Relaxed crystal structures

Rb2Ir3O8 (C2/m), relaxed in r2SCAN:
{"group": "C2/m", "cell": {"a": 13.067, "b": 6.261, "c": 5.383, "beta": 108.29}, "sites": [["Rb", "4i", 0.2741, 0, 0.8223], ["Ir", "2a", 0, 0, 0], ["Ir", "4h", 0, 0.2558, 0.5], ["O", "4i", 0.0807, 0, 0.3971], ["O", "4i", 0.4118, 0, 0.5257], ["O", "8j", 0.0757, 0.2187, 0.8655]]}

TiIrO4 (Pc), relaxed in r2SCAN:
{"group": "Pc", "cell": {"a": 5.492, "b": 9.224, "c": 5.503, "beta": 114.04}, "sites": [["Ti", "2a", 0, 0.1213, 0], ["Ti", "2a", 0.4773, 0.3708, 0.9505], ["Ir", "2a", 0.4986, 0.1271, 0.4768], ["Ir", "2a", 0.9937, 0.3777, 0.489], ["O", "2a", 0.1372, 0.2279, 0.3287], ["O", "2a", 0.1509, 0.2734, 0.8436], ["O", "2a", 0.3421, 0.0236, 0.1188], ["O", "2a", 0.3527, 0.4781, 0.635], ["O", "2a", 0.6418, 0.2778, 0.3243], ["O", "2a", 0.6551, 0.2225, 0.8342], ["O", "2a", 0.8366, 0.4731, 0.1329], ["O", "2a", 0.8519, 0.0282, 0.6423]]}
